Relaxed structures from a DFT study of these cases:
- a Ge dangling bond (backed by three Ge) with added H near the interface of GeO2 on Ge(001) (model 2)
- a Ge dangling bond (backed by three Ge) near the interface of GeO2 on Ge(001) (model 2)

They can include metastable forms and reference structures, such as a clean host or a free molecule. Learned potentials proposed many of the starting structures, and made any amorphous part.

A periodic cell (Ge124H5O64, charge +1), relaxed in r2SCAN:
193
Lattice="11.3532 0 0 0 11.3532 0 -0.3471 0.6245 28.2975" pbc="T T T"
Ge 7.65 1.675 0.149
O 11.118 2.509 0.059
Ge 4.577 4.323 0.073
O 6.192 8.161 0.1
O 0.675 8.397 0.159
O 3.963 9.783 0.334
O 9.885 10.18 0.853
O 9.546 4.489 1.025
Ge 5.204 8.961 1.316
Ge 2.914 5.715 1.383
Ge 5.874 2.836 1.517
Ge 11.078 9.018 1.518
Ge 8.402 5.72 1.613
Ge 8.727 11.351 1.59
Ge 2.255 0.763 1.727
Ge 0.385 2.446 1.728
Ge 1.373 4.436 2.794
Ge 4.124 7.281 2.828
Ge 9.812 7.315 2.826
Ge 6.932 10.148 2.764
Ge 4.204 1.653 2.921
Ge 1.3 10.232 2.974
Ge 9.93 1.504 3.103
Ge 6.976 4.39 3.052
Ge 11.261 5.858 4.215
Ge 8.323 8.683 4.242
Ge 5.621 0.194 4.286
Ge 2.823 3.15 4.311
Ge 5.553 5.913 4.339
Ge 2.711 8.697 4.275
Ge 8.468 2.999 4.393
Ge 11.275 0.118 4.548
Ge 1.375 1.705 5.719
Ge 9.895 4.449 5.745
Ge 1.299 7.26 5.71
Ge 4.234 10.07 5.672
Ge 7.003 1.596 5.774
Ge 4.157 4.514 5.805
Ge 7.004 7.283 5.763
Ge 9.732 10.06 5.779
Ge 3.029 0.426 6.946
Ge 11.13 8.578 7.135
Ge 8.385 0.161 7.208
Ge -0.052 3.043 7.202
Ge 5.606 3.068 7.169
Ge 8.427 5.836 7.151
Ge 2.704 5.886 7.201
Ge 5.587 8.692 7.195
H 1.971 10.829 7.811
Ge 9.841 1.594 8.584
Ge 7.016 4.455 8.61
Ge 4.156 7.273 8.607
Ge 6.985 10.113 8.638
Ge 4.224 1.672 8.656
Ge 1.32 4.454 8.652
Ge 9.792 7.201 8.653
Ge 1.042 9.868 8.789
Ge 8.427 3.019 10.005
Ge 5.57 5.843 10.046
Ge 2.74 8.659 10.043
Ge 8.379 8.652 10.04
Ge 5.589 11.553 10.043
Ge 2.733 3.029 10.07
Ge -0.115 5.827 10.083
Ge 11.197 11.551 10.1
Ge 4.127 10.145 11.411
Ge 1.33 1.597 11.509
Ge 6.991 1.649 11.45
Ge 4.17 4.425 11.513
Ge 9.807 4.399 11.486
Ge 1.331 7.254 11.466
Ge 6.958 7.264 11.499
Ge 9.794 10.056 11.465
Ge 5.485 8.713 12.846
Ge 8.35 11.501 12.793
Ge -0.115 3.015 12.925
Ge 8.382 5.816 12.904
Ge 2.755 5.881 12.902
Ge -0.088 8.657 12.868
Ge 2.788 11.531 12.897
Ge 5.599 3.029 12.966
Ge 9.765 1.499 14.213
Ge 1.38 10.053 14.249
Ge 6.901 10.156 14.214
Ge 1.323 4.502 14.306
Ge 9.894 7.184 14.275
Ge 4.223 1.536 14.378
Ge 6.985 4.468 14.447
Ge 4.114 7.334 14.373
Ge 8.257 8.56 15.416
Ge -0.046 11.5 15.531
Ge 2.793 3.079 15.598
Ge 8.387 2.89 15.661
Ge -0.111 5.838 15.841
Ge 5.841 6.287 15.803
Ge 2.674 8.689 15.845
Ge 5.625 11.443 15.876
O 7.117 7.446 16.18
H 3.635 3.945 16.542
Ge 1.2 1.762 16.819
O 8.822 9.407 16.846
Ge 10.098 3.976 16.979
Ge 7.055 1.594 17.224
Ge 1.048 7.464 17.323
Ge 4.04 10.116 17.302
Ge 10.379 10.096 17.273
O 5.214 6.201 17.469
O 0.048 2.911 17.556
O -0.007 8.762 17.925
O 5.907 2.727 18.04
Ge 2.598 0.547 18.395
O 9.194 4.233 18.476
O 4.555 8.92 18.538
O 9.992 11.258 18.529
O 1.676 6.625 18.759
Ge 5.283 7.346 18.814
Ge 8.356 0.447 18.952
O 7.333 10.356 18.985
O 3.343 2.007 19.123
Ge 5 2.389 19.502
O 1.604 10.989 19.525
O 6.794 7.713 19.635
O 4.389 6.389 19.991
Ge 9.851 4.228 20.092
O 5.644 0.897 20.159
H 8.505 1.152 20.294
O 10.77 5.715 20.256
Ge 1.164 5.894 20.276
Ge 7.283 9.248 20.317
O 10.841 2.829 20.465
O 1.871 4.286 20.532
O 5.173 3.631 20.694
O 8.854 9.048 21.026
O 8.437 3.999 21.071
Ge 5.028 5.29 21.191
Ge 1.088 11.261 21.169
Ge 0.952 3.047 21.4
O 10.732 11.061 21.377
O 1.701 1.495 21.603
O 6.339 9.981 21.622
O 1.561 6.89 21.655
Ge 5.709 11.599 21.776
O 6.525 5.855 21.879
O 1.794 9.949 22.057
O 3.993 8.291 22.341
Ge 9.741 9.934 22.257
Ge 7.88 4.916 22.437
O 3.862 5.376 22.486
O 4.17 11.331 22.542
O 6.494 1.475 22.712
Ge 2.981 6.867 22.672
Ge 3.336 9.841 22.832
O 9.239 5.898 22.911
O 0.515 3.63 22.988
O 10.42 8.605 23.156
O 8.771 10.96 23.297
O 7.437 3.916 23.786
Ge 9.372 7.372 23.825
O 7.722 7.974 23.974
Ge 6.718 2.387 24.175
O 0.599 11.093 24.207
O 2.623 6.976 24.385
H 1.302 10.438 24.361
Ge 0.917 3.284 24.647
O 3.018 9.77 24.574
O 2.561 2.688 24.747
Ge 8.458 11.234 24.993
O 7.855 1.516 25.173
O 5.342 2.813 25.154
O 10.247 7.093 25.294
O 0.727 4.822 25.42
O 5.125 8.117 25.359
Ge 3.376 8.226 25.36
Ge 6.831 8.504 25.386
O -0.133 2.14 25.454
O 7.137 10.223 25.566
Ge 0.102 11.776 25.728
Ge 3.808 2.734 25.957
O 9.844 11.137 26.067
Ge 10.787 5.703 26.17
O 9.379 4.712 26.516
O 7.547 7.571 26.684
O 2.553 8.179 26.885
O 3.848 1.29 26.962
O 3.487 4.119 26.991
O 1.262 11.342 26.974
H 6.623 1.787 27.193
O 5.356 6.082 27.614
O 0.158 6.375 27.606
Ge 9.177 3.869 28.04
Ge 1.325 7.62 28.036
Ge 2.67 11.78 27.955
Ge 6.613 7.218 28.119

A periodic cell (Ge124H5O64, net moment 1 μB), relaxed in r2SCAN:
193
Lattice="11.3532 0 0 0 11.3532 0 -0.3471 0.6245 28.2975" pbc="T T T"
O 11.124 2.505 0.049
Ge 4.575 4.317 0.091
O 6.205 8.163 0.094
Ge 7.646 1.662 0.171
O 0.671 8.383 0.162
O 3.98 9.772 0.298
O 9.873 10.161 0.867
O 9.553 4.49 1.013
Ge 5.208 8.958 1.311
Ge 2.912 5.693 1.414
Ge 5.868 2.823 1.535
Ge 11.08 9.009 1.531
Ge 8.409 5.709 1.625
Ge 8.719 11.335 1.615
Ge 2.259 0.745 1.737
Ge 0.39 2.432 1.722
Ge 1.379 4.396 2.83
Ge 4.132 7.281 2.824
Ge 9.819 7.303 2.835
Ge 6.913 10.139 2.788
Ge 4.204 1.63 2.942
Ge 1.306 10.216 2.991
Ge 9.939 1.498 3.101
Ge 6.981 4.378 3.06
Ge 11.269 5.844 4.224
Ge 8.323 8.674 4.243
Ge 5.59 0.165 4.331
Ge 5.559 5.913 4.333
Ge 2.73 8.684 4.291
Ge 8.473 2.985 4.398
Ge 2.812 3.09 4.358
Ge 11.281 0.124 4.553
Ge 9.902 4.439 5.747
Ge 1.295 7.262 5.711
Ge 4.172 10.087 5.741
Ge 1.407 1.62 5.801
Ge 7.001 1.587 5.774
Ge 4.161 4.51 5.782
Ge 7.012 7.276 5.765
Ge 9.744 10.048 5.762
Ge 5.589 3.062 7.147
Ge 11.197 8.651 7.143
Ge 2.792 0.167 7.197
Ge 8.412 0.161 7.194
Ge -0.041 3.027 7.196
Ge 8.452 5.843 7.157
Ge 2.712 5.874 7.188
Ge 5.588 8.688 7.186
Ge 1.297 10.077 8.534
Ge 4.215 1.627 8.581
Ge 9.875 1.579 8.593
Ge 1.344 4.429 8.648
Ge 7.029 4.433 8.584
Ge 4.186 7.237 8.596
Ge 9.851 7.23 8.617
Ge 7.027 10.095 8.617
Ge 2.705 8.627 9.935
Ge 5.678 0.25 9.979
Ge 8.451 3.02 9.992
Ge 5.602 5.823 10.032
Ge 8.419 8.644 10.023
Ge -0.053 11.519 10.034
Ge 2.769 2.994 10.062
Ge -0.091 5.832 10.058
H 2.865 11.417 10.208
Ge 3.834 10.466 11.084
Ge 7.029 1.659 11.447
Ge 1.355 7.266 11.431
Ge 9.844 10.079 11.409
Ge 1.315 1.62 11.516
Ge 4.177 4.426 11.493
Ge 9.81 4.431 11.459
Ge 6.944 7.298 11.472
Ge 5.404 8.779 12.741
Ge -0.065 8.674 12.832
Ge 8.386 11.496 12.773
Ge 5.605 3.033 12.95
Ge -0.131 3.051 12.911
Ge 8.373 5.849 12.888
Ge 2.771 5.896 12.883
Ge 2.764 11.588 12.973
Ge 6.865 10.153 14.139
Ge 9.77 1.517 14.2
Ge 9.908 7.209 14.239
Ge 1.324 4.524 14.284
Ge 4.132 7.373 14.332
Ge 1.385 10.049 14.26
Ge 4.244 1.567 14.41
Ge 6.99 4.479 14.42
Ge 8.248 8.58 15.373
Ge -0.034 11.523 15.524
Ge 2.797 3.12 15.604
Ge 8.384 2.9 15.653
Ge -0.115 5.853 15.823
Ge 5.858 6.317 15.786
Ge 2.68 8.681 15.849
Ge 5.649 11.437 15.864
O 7.167 7.434 16.179
H 3.605 4 16.566
Ge 1.206 1.788 16.809
O 8.789 9.507 16.768
Ge 10.094 3.99 16.967
Ge 7.061 1.593 17.213
Ge 10.366 10.121 17.247
Ge 1.031 7.472 17.312
Ge 4.047 10.122 17.294
O 5.213 6.247 17.452
O 0.044 2.926 17.553
O -0.066 8.748 17.89
O 5.906 2.714 18.041
Ge 2.596 0.556 18.381
O 9.195 4.247 18.471
O 9.988 11.251 18.538
O 4.56 8.945 18.557
O 1.657 6.651 18.765
Ge 5.282 7.366 18.814
Ge 8.355 0.451 18.947
O 7.336 10.355 18.993
O 3.338 2.007 19.137
Ge 4.998 2.383 19.501
O 1.596 10.998 19.512
O 6.791 7.718 19.647
O 4.392 6.391 19.983
Ge 9.849 4.23 20.085
O 5.634 0.892 20.17
H 8.499 1.154 20.292
O 10.763 5.717 20.27
Ge 1.157 5.901 20.274
Ge 7.284 9.252 20.327
O 10.837 2.831 20.463
O 1.865 4.291 20.521
O 5.18 3.632 20.686
O 8.851 9.044 21.042
O 8.435 4 21.068
Ge 5.029 5.291 21.182
Ge 1.088 11.262 21.159
Ge 0.951 3.051 21.393
O 10.734 11.056 21.383
O 1.695 1.496 21.602
O 6.338 9.982 21.634
O 1.559 6.887 21.661
Ge 5.705 11.598 21.788
O 6.523 5.853 21.882
O 1.801 9.952 22.044
O 3.988 8.288 22.342
Ge 9.743 9.932 22.268
Ge 7.88 4.914 22.437
O 3.861 5.371 22.476
O 4.175 11.324 22.571
O 6.49 1.479 22.715
Ge 2.982 6.861 22.674
Ge 3.331 9.835 22.841
O 9.235 5.901 22.912
O 0.523 3.636 22.982
O 10.418 8.602 23.168
O 8.773 10.96 23.306
O 7.445 3.91 23.785
Ge 9.368 7.369 23.836
O 7.72 7.974 23.984
Ge 6.716 2.387 24.182
O 0.587 11.074 24.207
O 2.629 6.959 24.387
H 1.285 10.415 24.364
Ge 0.92 3.285 24.643
O 2.995 9.749 24.578
O 2.565 2.698 24.745
Ge 8.458 11.231 25.004
O 5.337 2.824 25.148
O 7.85 1.512 25.178
O 10.242 7.083 25.303
O 5.12 8.124 25.347
O -0.131 2.131 25.434
O 0.719 4.821 25.414
Ge 3.369 8.211 25.373
Ge 6.827 8.496 25.401
O 7.139 10.216 25.575
Ge 0.105 11.771 25.728
Ge 3.808 2.738 25.963
O 9.845 11.139 26.074
Ge 10.78 5.691 26.182
O 9.375 4.693 26.514
O 7.539 7.551 26.687
O 2.548 8.148 26.895
O 3.846 1.287 26.952
O 3.489 4.122 26.994
O 1.27 11.341 26.965
H 6.623 1.787 27.206
O 5.348 6.083 27.629
O 0.155 6.359 27.613
Ge 9.174 3.855 28.047
Ge 2.676 11.776 27.961
Ge 6.614 7.21 28.137
Ge 1.322 7.6 28.062

A periodic cell (Ge124H5O64, charge -1), relaxed in r2SCAN:
193
Lattice="11.3532 0 0 0 11.3532 0 -0.3471 0.6245 28.2975" pbc="T T T"
O 11.109 2.52 0.049
Ge 4.566 4.322 0.093
O 6.185 8.17 0.089
Ge 7.632 1.671 0.178
O 0.654 8.385 0.164
O 3.968 9.775 0.305
O 9.856 10.164 0.865
O 9.538 4.51 1.009
Ge 5.198 8.96 1.321
Ge 2.901 5.696 1.421
Ge 5.852 2.83 1.544
Ge 11.065 9.015 1.536
Ge 8.391 5.72 1.639
Ge 8.704 11.339 1.619
Ge 2.241 0.754 1.744
Ge 0.376 2.438 1.723
Ge 1.364 4.4 2.834
Ge 4.12 7.284 2.835
Ge 9.804 7.312 2.846
Ge 6.899 10.145 2.798
Ge 4.183 1.642 2.951
Ge 1.286 10.225 2.998
Ge 9.925 1.504 3.1
Ge 6.965 4.385 3.07
Ge 11.251 5.843 4.227
Ge 5.567 0.172 4.334
Ge 2.714 8.694 4.294
Ge 8.311 8.683 4.26
Ge 8.463 2.99 4.4
Ge 2.794 3.104 4.372
Ge 5.54 5.912 4.353
Ge 11.257 0.131 4.562
Ge 1.286 7.257 5.702
Ge 1.385 1.63 5.805
Ge 6.992 1.586 5.763
Ge 9.885 4.444 5.759
Ge 4.151 4.502 5.814
Ge 6.993 7.282 5.775
Ge 9.738 10.047 5.79
Ge 4.151 10.096 5.751
Ge 11.204 8.632 7.15
Ge 2.763 0.183 7.2
Ge 8.375 0.159 7.201
Ge -0.061 3.033 7.209
Ge 5.595 3.039 7.162
Ge 2.702 5.897 7.197
Ge 8.431 5.851 7.168
Ge 5.567 8.695 7.195
Ge 1.265 10.099 8.538
Ge 4.178 1.639 8.591
Ge 9.801 1.611 8.588
Ge 1.3 4.484 8.646
Ge 6.998 4.452 8.598
Ge 9.824 7.245 8.629
Ge 4.144 7.287 8.624
Ge 6.969 10.121 8.642
Ge 5.563 0.223 10.028
Ge 2.785 3.095 10.006
Ge 8.42 3.052 10.013
Ge 5.574 5.855 10.04
Ge 2.705 8.729 9.982
Ge 8.382 8.658 10.025
Ge 11.18 11.488 9.973
Ge 11.215 5.844 10.081
H 2.613 0.292 10.216
Ge 1.647 1.27 11.153
Ge 6.992 1.647 11.431
Ge 1.347 7.285 11.417
Ge 4.14 10.127 11.398
Ge 9.805 10.072 11.428
Ge 9.852 4.367 11.514
Ge 4.168 4.454 11.51
Ge 6.987 7.252 11.491
Ge 0.043 2.899 12.743
Ge -0.079 8.667 12.837
Ge 5.519 8.701 12.818
Ge 8.378 11.523 12.78
Ge 5.597 3.031 12.948
Ge 8.406 5.805 12.881
Ge 2.742 5.902 12.891
Ge 2.845 11.484 12.952
Ge 9.811 1.574 14.138
Ge 1.27 4.486 14.233
Ge 6.922 10.165 14.192
Ge 9.896 7.199 14.253
Ge 4.124 7.343 14.348
Ge 1.371 10.055 14.261
Ge 4.223 1.558 14.394
Ge 6.987 4.478 14.422
Ge 8.264 8.569 15.412
Ge -0.079 11.518 15.502
Ge 8.399 2.902 15.626
Ge 2.77 3.12 15.564
Ge -0.099 5.851 15.813
Ge 5.839 6.292 15.781
Ge 2.679 8.684 15.834
Ge 5.636 11.451 15.859
O 7.104 7.464 16.169
H 3.596 3.966 16.543
Ge 1.186 1.778 16.774
O 8.848 9.35 16.877
Ge 10.098 3.995 16.953
Ge 7.068 1.606 17.186
Ge 1.05 7.469 17.309
Ge 4.045 10.121 17.28
Ge 10.389 10.1 17.259
O 0.035 2.916 17.545
O 5.232 6.201 17.467
O 0.04 8.797 17.93
O 5.927 2.723 18.05
Ge 2.588 0.561 18.351
O 9.206 4.245 18.473
O 4.564 8.932 18.537
O 9.993 11.234 18.546
O 1.679 6.633 18.763
Ge 5.292 7.357 18.794
Ge 8.36 0.459 18.918
O 7.317 10.377 18.977
O 3.332 2.018 19.107
Ge 4.99 2.382 19.485
O 1.603 11.02 19.513
O 6.798 7.722 19.634
O 4.402 6.403 19.988
Ge 9.874 4.212 20.077
O 5.599 0.886 20.169
H 8.494 1.156 20.269
O 10.787 5.699 20.288
Ge 1.179 5.896 20.271
Ge 7.284 9.264 20.3
O 10.872 2.818 20.451
O 1.896 4.291 20.539
O 5.169 3.626 20.683
O 8.854 9.064 21.018
O 8.478 3.969 21.086
Ge 5.042 5.288 21.168
Ge 1.102 11.269 21.157
Ge 0.974 3.049 21.396
O 10.749 11.066 21.398
O 1.715 1.496 21.627
O 6.344 9.984 21.62
O 1.581 6.883 21.66
O 6.551 5.84 21.847
Ge 5.707 11.597 21.782
O 1.82 9.957 22.039
Ge 9.742 9.937 22.254
Ge 7.894 4.901 22.428
O 4.004 8.293 22.358
O 3.896 5.378 22.484
O 4.202 11.32 22.614
O 6.505 1.482 22.7
Ge 3.002 6.859 22.674
O 9.237 5.896 22.92
Ge 3.339 9.837 22.851
O 0.523 3.636 22.981
O 10.407 8.601 23.155
O 8.77 10.956 23.301
O 7.429 3.916 23.783
Ge 9.361 7.37 23.834
O 7.711 7.968 23.988
Ge 6.712 2.385 24.172
O 0.591 11.064 24.215
O 2.637 6.95 24.387
H 1.297 10.414 24.378
Ge 0.911 3.285 24.643
O 2.983 9.744 24.585
O 2.555 2.696 24.751
Ge 8.454 11.232 24.997
O 5.325 2.805 25.134
O 7.847 1.513 25.17
O 10.239 7.089 25.3
O -0.142 2.128 25.426
O 0.705 4.819 25.417
O 5.114 8.129 25.351
Ge 3.362 8.207 25.378
Ge 6.822 8.496 25.405
O 7.136 10.217 25.571
Ge 0.101 11.77 25.729
Ge 3.803 2.737 25.965
O 9.839 11.137 26.069
Ge 10.768 5.695 26.184
O 9.361 4.701 26.514
O 7.531 7.557 26.696
O 2.534 8.145 26.895
O 3.836 1.289 26.959
O 3.493 4.128 26.986
O 1.261 11.35 26.972
H 6.615 1.811 27.204
O 5.338 6.09 27.631
O 0.146 6.362 27.613
Ge 2.666 11.783 27.974
Ge 9.157 3.868 28.052
Ge 6.601 7.219 28.146
Ge 1.311 7.603 28.072

A periodic cell (Ge124H5O64, charge +1), relaxed in HSE06:
193
Lattice="11.3532 0 0 0 11.3532 0 -0.3471 0.6245 28.2975" pbc="T T T"
O 11.112 2.516 0.085
Ge 4.577 4.327 0.095
O 6.214 8.174 0.148
Ge 7.646 1.686 0.169
O 0.66 8.376 0.187
O 3.974 9.808 0.356
O 9.847 10.167 0.89
O 9.535 4.499 1.038
Ge 5.2 8.971 1.335
Ge 2.904 5.713 1.39
Ge 5.866 2.837 1.541
Ge 11.062 9.021 1.529
Ge 8.399 5.726 1.626
Ge 8.701 11.352 1.611
Ge 0.379 2.449 1.747
Ge 2.249 0.769 1.751
Ge 1.372 4.432 2.818
Ge 4.114 7.287 2.831
Ge 9.804 7.321 2.837
Ge 6.892 10.165 2.79
Ge 4.195 1.657 2.947
Ge 1.283 10.236 2.987
Ge 9.913 1.514 3.106
Ge 6.968 4.4 3.064
Ge 11.257 5.863 4.222
Ge 8.291 8.686 4.226
Ge 5.576 0.189 4.334
Ge 2.809 3.137 4.34
Ge 5.538 5.919 4.345
Ge 2.708 8.702 4.278
Ge 8.452 3.004 4.402
Ge 11.257 0.137 4.55
Ge 9.89 4.457 5.741
Ge 1.293 7.279 5.706
Ge 4.164 10.084 5.726
Ge 9.692 10.07 5.742
Ge 6.982 1.603 5.78
Ge 1.383 1.672 5.755
Ge 4.147 4.519 5.812
Ge 6.997 7.287 5.761
Ge 2.813 0.245 7.12
Ge 8.44 5.855 7.149
Ge 11.124 8.631 7.096
Ge 8.381 0.175 7.2
Ge -0.057 3.047 7.185
Ge 5.578 3.055 7.178
Ge 2.693 5.896 7.204
Ge 5.587 8.707 7.183
Ge 1.068 10.35 8.304
Ge 4.173 1.631 8.618
Ge 9.835 1.617 8.578
Ge 1.326 4.444 8.643
Ge 7.034 4.437 8.589
Ge 4.235 7.213 8.592
Ge 9.821 7.24 8.635
Ge 6.991 10.117 8.629
H 1.973 9.234 9.124
Ge 5.603 0.226 10.013
Ge 8.435 3.026 10
Ge 8.391 8.66 10.026
Ge 11.226 0.227 10.056
Ge 2.753 3.029 10.057
Ge -0.108 5.828 10.053
Ge 5.624 5.807 10.05
Ge 2.965 8.49 10.224
Ge 7.006 1.652 11.44
Ge 9.835 10.06 11.415
Ge 4.196 10.191 11.445
Ge 1.342 1.614 11.491
Ge 4.189 4.415 11.503
Ge 9.822 4.407 11.474
Ge 1.322 7.219 11.484
Ge 6.984 7.266 11.492
Ge 8.388 11.501 12.759
Ge -0.101 3.02 12.915
Ge 8.402 5.817 12.895
Ge 2.783 5.865 12.906
Ge -0.071 8.672 12.851
Ge 5.524 8.711 12.861
Ge 2.787 11.543 12.893
Ge 5.614 3.023 12.959
Ge 9.779 1.503 14.198
Ge 1.396 10.051 14.24
Ge 6.946 10.164 14.207
Ge 1.34 4.492 14.305
Ge 9.919 7.187 14.252
Ge 4.237 1.535 14.369
Ge 7 4.465 14.432
Ge 4.132 7.33 14.37
Ge 8.287 8.555 15.404
Ge -0.039 11.495 15.516
Ge 2.809 3.07 15.599
Ge 8.399 2.89 15.651
Ge -0.094 5.84 15.823
Ge 5.867 6.279 15.787
Ge 2.682 8.68 15.834
Ge 5.641 11.442 15.858
O 7.157 7.419 16.129
H 3.651 3.939 16.542
Ge 1.206 1.755 16.809
O 8.851 9.38 16.838
Ge 10.112 3.981 16.964
Ge 7.063 1.595 17.213
Ge 1.055 7.458 17.318
Ge 4.049 10.113 17.278
Ge 10.39 10.091 17.261
O 0.059 2.913 17.525
O 5.259 6.206 17.452
O 0.018 8.77 17.897
O 5.92 2.715 18.035
Ge 2.603 0.533 18.383
O 9.22 4.272 18.454
O 4.581 8.908 18.488
O 9.995 11.266 18.494
O 1.649 6.612 18.755
Ge 5.305 7.345 18.796
Ge 8.368 0.448 18.936
O 7.352 10.362 18.985
O 3.368 1.98 19.096
Ge 5.009 2.385 19.49
O 1.621 10.979 19.518
O 6.801 7.726 19.624
O 4.411 6.391 19.964
Ge 9.833 4.257 20.081
O 5.665 0.918 20.172
H 8.524 1.171 20.267
O 10.754 5.733 20.272
Ge 1.142 5.902 20.281
Ge 7.29 9.253 20.311
O 10.808 2.86 20.467
O 1.829 4.294 20.542
O 5.15 3.642 20.661
O 8.411 4.032 21.041
O 8.85 9.061 21.029
Ge 5.016 5.291 21.173
Ge 1.083 11.254 21.151
Ge 0.919 3.048 21.398
O 10.736 11.043 21.38
O 1.669 1.497 21.559
O 1.562 6.896 21.648
O 6.339 9.986 21.601
Ge 5.706 11.595 21.774
O 6.502 5.839 21.885
O 1.79 9.96 22.052
O 3.973 8.293 22.338
Ge 9.741 9.927 22.262
Ge 7.861 4.911 22.431
O 3.844 5.384 22.455
O 4.162 11.316 22.511
O 6.48 1.44 22.743
Ge 2.974 6.869 22.668
Ge 3.324 9.84 22.824
O 9.207 5.895 22.914
O 0.496 3.587 22.996
O 10.393 8.587 23.153
O 8.794 10.95 23.317
O 7.43 3.892 23.762
Ge 9.35 7.362 23.828
O 7.705 7.959 23.994
Ge 6.714 2.375 24.184
O 0.629 11.071 24.259
O 2.64 6.976 24.381
H 1.364 10.458 24.421
O 3.02 9.762 24.562
Ge 0.916 3.28 24.653
O 2.568 2.726 24.755
Ge 8.463 11.233 25.003
O 7.849 1.506 25.176
O 5.339 2.796 25.156
O 10.214 7.073 25.294
O 0.697 4.822 25.398
O 5.116 8.141 25.382
Ge 3.371 8.228 25.362
Ge 6.823 8.502 25.399
O -0.103 2.129 25.475
O 7.152 10.213 25.565
Ge 0.109 11.77 25.756
Ge 3.811 2.747 25.964
O 9.847 11.145 26.07
Ge 10.775 5.699 26.171
O 9.382 4.707 26.543
O 7.527 7.579 26.701
O 2.529 8.182 26.875
O 3.818 1.306 26.966
O 3.517 4.126 27.002
O 1.252 11.357 27.018
H 6.622 1.816 27.203
O 0.167 6.376 27.586
O 5.351 6.101 27.667
Ge 1.316 7.62 28.035
Ge 2.671 11.79 27.977
Ge 9.179 3.875 28.067
Ge 6.612 7.232 28.142
